Relaxed point defects in W2SrPbO8 (I-4)

Each is one defect in a periodic cell, named by the atoms that it adds and removes. Nearby atoms may have rearranged, and its site needn't be the most stable one. Unless it was free, the lattice is the bulk crystal's, which may come from another functional.

La in place of one Sr atom (LaO112Pb14Sr13W28, charge +1), relaxed in r2SCAN+rVV10:
168
Lattice="0 -5.4303 -11.8833 -2.7151 13.5757 -5.9416 13.5757 -2.7151 5.9416" pbc="T T T"
O -1.438 6.203 -15.839
W 2.71 5.432 -14.851
Pb 0.04 8.148 -14.891
O 3.481 4.158 -13.855
O 1.926 6.702 -13.85
O -1.964 9.546 -13.821
O 0.796 -1.269 -12.865
O -0.796 1.268 -12.868
O 0.787 4.182 -12.871
O 6.223 4.163 -12.871
O 4.627 6.694 -12.874
O -0.836 6.741 -12.821
W -0.002 -0.001 -11.883
Sr 2.713 2.71 -11.886
W -0.007 5.438 -11.878
W 5.425 5.429 -11.888
W 10.859 5.432 -11.873
Sr 2.725 8.146 -11.884
O 1.265 -4.634 -10.885
O 4.166 -0.801 -10.901
O 1.266 0.789 -10.895
O 6.7 0.796 -10.905
O -1.257 4.633 -10.889
O 4.16 4.633 -10.901
O 9.593 4.634 -10.887
O 1.252 6.23 -10.889
O 6.692 6.23 -10.901
O -1.319 10.028 -10.942
O 4.157 -3.489 -9.914
O 1.269 -1.969 -9.886
O 6.705 -1.94 -9.911
O 4.157 1.937 -9.914
O 9.592 1.967 -9.89
O 1.272 3.483 -9.911
O 6.701 3.487 -9.916
O -1.314 7.393 -9.946
O 4.157 7.373 -9.906
O 1.244 8.923 -9.925
W -0.004 -2.736 -8.895
W 5.429 -2.712 -8.915
Pb 2.721 0.005 -8.919
Pb 8.142 -0.008 -8.918
W 0.001 2.71 -8.912
W 5.43 2.71 -8.916
W 10.863 2.735 -8.896
Pb 2.72 5.419 -8.909
Pb 8.104 5.431 -8.948
W -0.02 8.146 -8.93
W 5.43 8.146 -8.909
O 6.196 -3.986 -7.916
O 11.633 -3.982 -7.915
O 4.656 -1.444 -7.913
O 10.088 -1.437 -7.917
O 0.772 1.435 -7.915
O 6.204 1.44 -7.916
O 11.639 1.471 -7.9
O -0.775 3.983 -7.912
O 4.659 3.984 -7.918
O 10.11 4.032 -7.883
O 0.748 6.872 -7.938
O 6.212 6.874 -7.908
O -0.776 9.419 -7.928
O 4.659 9.419 -7.911
O 3.504 -3.977 -6.929
O 8.938 -3.977 -6.928
O 1.914 -1.464 -6.936
O 7.348 -1.445 -6.929
O 3.511 1.444 -6.93
O 8.948 1.465 -6.94
O 1.919 3.976 -6.928
O 7.348 3.971 -6.938
O 8.978 6.829 -6.885
O 3.505 6.878 -6.933
O 1.915 9.408 -6.935
O -1.919 12.307 -6.916
Sr 10.856 -5.422 -5.947
W 2.703 -2.722 -5.943
W 8.142 -2.711 -5.941
Sr -0.002 0.008 -5.939
Sr 5.429 0 -5.943
Sr 10.861 -0.01 -5.943
W 2.716 2.709 -5.941
W 8.155 2.721 -5.949
Sr 0.003 5.426 -5.94
Sr 5.415 5.427 -5.944
La 10.861 5.43 -5.944
W 2.714 8.146 -5.944
W 8.15 8.133 -5.94
Sr 0.007 10.855 -5.942
O 6.876 -3.509 -4.957
O 3.961 -1.928 -4.953
O 9.41 -1.915 -4.954
O 1.451 1.912 -4.953
O 6.899 1.926 -4.957
O 3.984 3.506 -4.957
O 9.458 3.551 -5.005
O 1.445 7.35 -4.962
O -1.451 8.946 -4.959
O 3.981 8.944 -4.959
O 9.402 8.936 -4.951
O 12.312 -3.515 -4.95
O 6.892 7.341 -4.95
O 12.299 -6.207 -3.956
O 9.415 -4.659 -3.967
O 1.444 -0.79 -3.973
O 6.872 -0.769 -3.97
O 12.302 -0.772 -3.969
O 3.989 0.766 -3.968
O 9.417 0.787 -3.976
O 1.444 4.655 -3.971
O 6.899 4.651 -3.988
O 3.988 6.202 -3.972
O 9.46 6.18 -4.007
O 1.441 10.088 -3.969
O 6.872 10.085 -3.968
O 3.98 11.635 -3.967
Pb 5.438 -2.712 -2.965
Pb 10.856 -2.71 -2.978
W 2.715 -0.007 -2.974
W 8.147 0.003 -2.976
Pb 0 2.717 -2.97
Pb 5.423 2.712 -2.966
W 2.716 5.428 -2.972
W 8.164 5.427 -2.993
Pb 0.003 8.135 -2.979
Pb 5.417 8.149 -2.969
Pb 10.863 2.673 -2.934
Pb 10.859 8.184 -2.933
O 12.796 -4.187 -1.956
O 3.486 -1.276 -1.973
O 8.92 -1.268 -1.977
O 1.941 1.261 -1.972
O 7.375 1.272 -1.975
O 3.489 4.156 -1.973
O 8.92 4.155 -1.99
O 1.942 6.703 -1.976
O 7.398 6.701 -2.002
O 8.918 9.591 -1.966
O 10.071 -4.184 -0.988
O 6.23 -1.266 -0.991
O 11.655 -1.27 -0.983
O 4.634 1.266 -0.99
O 10.063 1.266 -0.984
O 6.232 4.167 -0.994
O 11.657 4.164 -0.995
O 4.641 6.697 -0.99
O 10.066 6.699 -0.992
Sr 8.147 -2.713 0.002
W 5.432 0 -0.006
W 10.861 -0.003 0.004
Sr 2.713 2.717 -0.005
Sr 8.142 2.715 0.001
W 5.432 5.427 -0.004
W 10.863 5.431 -0.006
Sr 8.141 8.142 -0.002
O 4.163 -0.797 0.981
O 9.595 -0.799 0.99
O 6.695 0.797 0.981
O 12.128 0.794 0.987
O 9.592 4.643 0.978
O 12.13 -1.947 1.976
O 9.588 1.946 1.97
O 12.132 3.491 1.967
W 10.855 -2.714 2.974
Pb 8.146 0.004 2.969
W 10.86 2.719 2.968
O 10.084 -1.441 3.971
O 12.779 -1.448 4.967

La in place of one Sr atom (LaO40Pb5Sr4W10, atomic moments summing to 0.9 μB), relaxed in HSE06:
60
Lattice="-8.1454 -2.7151 5.9416 -8.1454 -2.7151 -5.9416 2.7151 -8.1454 5.9416" pbc="T T T"
O -6.875 -4.664 -3.948
W -8.16 -5.401 -2.964
Pb -5.428 -2.753 -2.911
O -7.384 -6.669 -1.992
O -8.9 -4.11 -1.951
O -10.078 -6.655 -1.005
O -11.661 -4.176 -0.991
O -4.635 -6.814 -0.898
O -6.275 -3.964 -0.83
Sr -8.147 -8.136 -0.025
W -10.861 -5.418 -0.002
W -5.438 -5.421 -0.003
La -8.117 -2.727 0.012
Sr -2.712 -2.726 -0.031
W -0.003 -0.006 0.006
O -6.828 -6.219 0.894
O -9.561 -4.599 0.938
O -4.051 -4.622 0.901
O -4.186 -10.075 1
O -12.112 -6.232 0.969
O -1.27 -0.794 0.989
O -12.119 -8.932 1.975
O -6.711 -8.915 1.991
O -9.6 -7.376 1.962
O -4.163 -7.405 2.026
O -6.754 -3.452 1.984
O -1.282 -3.446 1.986
O -4.185 -1.936 1.961
Pb -8.177 -10.863 2.938
Pb -8.098 -5.49 2.894
Pb -2.767 -5.394 2.86
W -10.854 -8.156 2.964
W -5.44 -8.173 2.991
W -5.445 -2.707 2.958
O -11.645 -6.889 3.938
O -0.734 -6.869 3.921
O -10.087 -3.976 3.945
O -4.69 -3.992 3.93
O -4.691 -9.456 4.006
O -10.073 -9.416 3.96
O -6.204 -6.9 3.975
O -1.913 -9.375 4.941
O -8.941 -6.928 4.94
O -7.309 -9.461 4.989
O -3.513 -6.89 4.961
O 1.928 -6.889 4.96
O -7.347 -3.981 4.977
W -8.133 -8.164 5.931
W -2.722 -8.144 5.936
Sr -5.431 -5.426 5.942
Sr -10.879 -10.858 5.962
O -4.003 -8.978 6.879
O -9.382 -8.944 6.931
O -6.898 -7.343 6.903
O -1.466 -7.349 6.925
O -9.387 -11.644 7.9
O -6.832 -10.118 7.872
W -8.122 -10.86 8.882
Pb -5.4 -8.071 9.046
O -3.468 -9.584 9.906

La in place of one Sr atom (LaO40Pb5Sr4W10, charge -1), relaxed in HSE06:
60
Lattice="-8.1454 -2.7151 5.9416 -8.1454 -2.7151 -5.9416 2.7151 -8.1454 5.9416" pbc="T T T"
O -6.872 -4.635 -3.909
Pb -5.404 -2.699 -2.978
W -8.157 -5.404 -2.931
O -7.362 -6.656 -1.931
O -8.917 -4.085 -1.945
O -10.068 -6.675 -0.979
O -4.65 -6.666 -0.978
O -11.693 -4.156 -0.992
O -6.279 -4.096 -0.905
W -5.433 -10.847 -0.001
Sr -8.153 -8.144 0.012
W -10.861 -5.397 -0.016
W -5.454 -5.417 0.02
Sr -2.701 -2.713 -0.003
O -9.539 -4.577 0.905
O -4.173 -10.052 0.976
O -12.106 -6.205 0.983
O -6.694 -6.249 0.998
O -4.173 -4.62 0.977
O -1.265 -0.782 0.975
O -4.198 -1.916 1.934
O -12.13 -8.922 1.99
O -6.717 -8.925 2.031
O -4.13 -7.374 2.014
O -9.6 -7.342 1.981
O -6.763 -3.471 1.952
O -1.288 -3.46 2.016
W -5.445 -2.711 2.941
Pb -8.171 -10.849 2.952
W -10.861 -8.133 2.973
W -5.422 -8.145 2.997
Pb -8.141 -5.452 2.993
Pb -2.721 -5.427 2.977
O -0.765 -6.835 3.939
O -10.064 -3.986 3.919
O -4.676 -3.996 3.932
O -4.665 -9.467 3.986
O -10.073 -9.392 3.969
O -11.649 -6.871 3.964
O -6.213 -6.893 4.001
O -1.872 -9.388 4.939
O -7.318 -9.463 5.039
O -8.928 -6.881 4.966
O -3.508 -6.865 4.972
O 1.916 -6.87 4.965
O -7.351 -3.968 4.973
Sr -10.871 -10.842 5.938
La -5.432 -10.847 5.948
W -2.71 -8.153 5.924
W -8.13 -8.138 5.962
Sr -5.423 -5.412 5.951
O -4.035 -8.979 6.836
O -9.423 -8.918 6.917
O -6.877 -7.316 6.932
O -1.468 -7.341 6.93
O -9.391 -11.634 7.889
O -6.838 -10.083 7.893
W -8.142 -10.843 8.898
Pb -5.438 -8.106 8.93
O -3.506 -9.571 9.858
